Relaxed structures from a DFT study of EtOH adsorbed on a free monolayer of WS2

They can include metastable forms and reference structures, such as a clean host or a free molecule. Learned potentials proposed many of the starting structures, and made any amorphous part.

A slab (C2H6OS32W16), relaxed in r2SCAN+rVV10 with the first atom held:
57
Lattice="12.6823 0 0 -6.3411 10.9832 0 0 0 24" pbc="T T F"
S 1.585 0.915 5
S 4.759 0.915 5.002
S 7.929 0.915 5.004
S 11.098 0.915 5.003
S 0.001 3.66 4.999
S 3.172 3.661 5
S 6.344 3.66 5.002
S 9.513 3.659 5.002
S -1.583 6.407 5.001
S 1.587 6.407 5.002
S 4.758 6.407 5.002
S 7.928 6.406 5.002
S -3.167 9.151 5
S 0.002 9.153 5.002
S 3.172 9.153 5.003
S 6.341 9.151 5.001
W 0.001 1.832 6.565
W 3.172 1.829 6.562
W 6.343 1.83 6.566
W 9.514 1.83 6.567
W -1.582 4.575 6.562
W 1.585 4.575 6.562
W 4.758 4.576 6.563
W 7.929 4.575 6.565
W -3.168 7.321 6.564
W 0.002 7.322 6.564
W 3.173 7.321 6.565
W 6.343 7.321 6.564
W -4.754 10.066 6.56
W -1.584 10.067 6.564
W 1.587 10.068 6.566
W 4.758 10.068 6.565
S 1.586 0.912 8.121
S 4.756 0.915 8.127
S 7.928 0.915 8.129
S 11.102 0.916 8.13
S 0 3.661 8.125
S 3.172 3.66 8.123
S 6.342 3.661 8.127
S 9.515 3.662 8.127
S -1.583 6.405 8.126
S 1.586 6.405 8.126
S 4.757 6.405 8.127
S 7.929 6.406 8.126
S -3.17 9.152 8.125
S 0.001 9.152 8.127
S 3.173 9.152 8.127
S 6.344 9.153 8.126
H 2.501 2.106 10.643
H 1.539 4.415 10.651
H 0.43 1.107 10.912
O 0.457 2.059 11.045
C 1.787 2.422 11.417
C 1.825 3.921 11.582
H 2.83 4.25 11.851
H 2.071 1.926 12.354
H 1.132 4.238 12.362

A slab (C2H6OS32W16), relaxed in r2SCAN+rVV10 with the first atom held:
57
Lattice="12.6823 0 0 -6.3411 10.9832 0 0 0 24" pbc="T T F"
S 1.585 0.915 5
S 4.754 0.914 4.999
S 7.923 0.914 4.998
S 11.095 0.915 4.995
S -0.003 3.661 4.999
S 3.168 3.66 4.999
S 6.339 3.66 4.999
S 9.509 3.661 4.998
S -1.588 6.406 5
S 1.582 6.405 5
S 4.753 6.405 4.997
S 7.925 6.405 4.998
S -3.172 9.15 4.998
S -0.003 9.151 5
S 3.167 9.15 4.997
S 6.339 9.15 4.994
W -0.004 1.83 6.559
W 3.171 1.831 6.562
W 6.339 1.829 6.561
W 9.508 1.83 6.558
W -1.588 4.575 6.561
W 1.583 4.575 6.562
W 4.753 4.575 6.561
W 7.924 4.575 6.561
W -3.174 7.321 6.562
W -0.003 7.321 6.562
W 3.168 7.321 6.561
W 6.339 7.321 6.558
W -4.759 10.063 6.559
W -1.589 10.066 6.562
W 1.583 10.067 6.561
W 4.754 10.066 6.556
S 1.582 0.913 8.118
S 4.754 0.914 8.125
S 7.925 0.914 8.123
S 11.092 0.913 8.118
S -0.003 3.66 8.124
S 3.169 3.661 8.125
S 6.339 3.66 8.124
S 9.509 3.659 8.123
S -1.589 6.406 8.124
S 1.583 6.406 8.124
S 4.754 6.407 8.123
S 7.923 6.406 8.123
S 6.337 9.149 8.119
S -3.175 9.152 8.125
S -0.002 9.152 8.124
S 3.171 9.152 8.122
H -5.016 10.808 10.493
H 5.325 10.323 10.595
H -0.179 1.709 10.764
O -5.366 10.251 11.198
C 5.969 10.646 11.428
C -0.511 1.155 11.647
H 11.128 1.425 11.832
H 5.65 10.092 12.313
H 0.09 1.478 12.498

A slab (C2H6OS32W16), relaxed in r2SCAN+rVV10 with the first atom held:
57
Lattice="12.6823 0 0 -6.3411 10.9832 0 0 0 24" pbc="T T F"
S 1.585 0.915 5
S 4.755 0.916 4.999
S 7.926 0.917 4.995
S 11.096 0.916 5
S 0.001 3.66 4.997
S 3.17 3.661 4.999
S 6.34 3.661 4.998
S 9.511 3.66 4.997
S -1.586 6.409 4.996
S 1.585 6.407 4.998
S 4.756 6.407 4.998
S 7.925 6.408 4.998
S -3.172 9.154 4.999
S -0.002 9.153 4.996
S 3.172 9.152 4.997
S 6.341 9.153 5
W -0.001 1.831 6.561
W 3.171 1.831 6.562
W 6.342 1.83 6.561
W 9.509 1.83 6.562
W -1.585 4.578 6.556
W 1.585 4.576 6.56
W 4.756 4.576 6.561
W 7.925 4.577 6.559
W -3.171 7.323 6.56
W 0 7.323 6.559
W 3.17 7.322 6.56
W 6.34 7.323 6.562
W -4.756 10.068 6.562
W -1.586 10.069 6.561
W 1.585 10.069 6.556
W 4.755 10.068 6.561
S 1.585 0.916 8.124
S 4.757 0.916 8.124
S 7.924 0.912 8.12
S 11.096 0.915 8.124
S -0.002 3.662 8.122
S 3.171 3.662 8.123
S 6.341 3.661 8.124
S 9.513 3.665 8.117
S -1.585 6.407 8.121
S 1.584 6.408 8.122
S 4.755 6.407 8.123
S 7.926 6.407 8.123
S -3.17 9.153 8.123
S 0.001 9.154 8.121
S 3.168 9.154 8.122
S 6.34 9.153 8.124
H 9.199 0.198 10.74
H 10.214 2.48 10.701
H 8.154 3.556 10.795
O 8.149 2.606 10.944
C 9.435 2.221 11.432
C 9.415 0.731 11.668
H 10.383 0.392 12.041
H 8.647 0.469 12.398
H 9.663 2.753 12.364

A slab (C2H6OS32W16), relaxed in r2SCAN+rVV10 with the first atom held:
57
Lattice="12.6823 0 0 -6.3411 10.9832 0 0 0 24" pbc="T T F"
S 1.585 0.915 5
S 4.755 0.915 4.998
S 7.925 0.915 4.998
S 11.098 0.915 4.998
S 0 3.66 4.999
S 3.17 3.66 4.999
S 6.341 3.66 4.999
S 9.511 3.661 4.999
S -1.586 6.405 4.998
S 1.584 6.404 4.996
S 4.756 6.405 4.998
S 7.926 6.406 4.999
S -3.172 9.151 4.998
S -0.001 9.151 4.996
S 3.17 9.152 4.999
S 6.342 9.152 4.998
W 0 1.83 6.562
W 3.171 1.83 6.562
W 6.341 1.83 6.561
W 9.512 1.83 6.56
W -1.586 4.576 6.561
W 1.585 4.576 6.561
W 4.756 4.575 6.561
W 7.926 4.575 6.561
W -3.171 7.321 6.561
W 0 7.321 6.56
W 3.169 7.318 6.558
W 6.34 7.321 6.561
W -4.756 10.067 6.561
W -1.586 10.067 6.559
W 1.581 10.068 6.56
W 4.758 10.068 6.56
S 1.585 0.915 8.124
S 4.757 0.913 8.124
S 7.926 0.916 8.122
S 11.097 0.915 8.123
S 0 3.661 8.124
S 3.17 3.66 8.124
S 6.341 3.66 8.124
S 9.511 3.66 8.124
S -1.585 6.407 8.124
S 1.583 6.406 8.124
S 4.755 6.406 8.123
S 7.926 6.406 8.123
S -0.004 9.149 8.121
S -3.17 9.152 8.123
S 3.171 9.151 8.115
S 6.341 9.152 8.124
H 2.294 8.521 10.458
H 0.818 10.395 10.589
H 3.299 10.706 10.85
O 1.62 8.557 11.146
C 1.365 9.931 11.423
C 2.629 10.713 11.715
H 8.736 0.772 11.942
H 0.699 9.934 12.287
H 3.163 10.281 12.563
